Relaxed crystal structures

Zr4Co2In4Sn (Cmmm), relaxed in r2SCAN:
{"group": "Cmmm", "cell": {"a": 16.232, "b": 8.423, "c": 3.287}, "sites": [["Zr", "4g", 0.2079, 0, 0], ["Zr", "4i", 0, 0.1935, 0], ["Co", "4h", 0.0821, 0, 0.5], ["In", "8q", 0.1584, 0.3027, 0.5], ["Sn", "2c", 0.5, 0, 0.5]]}
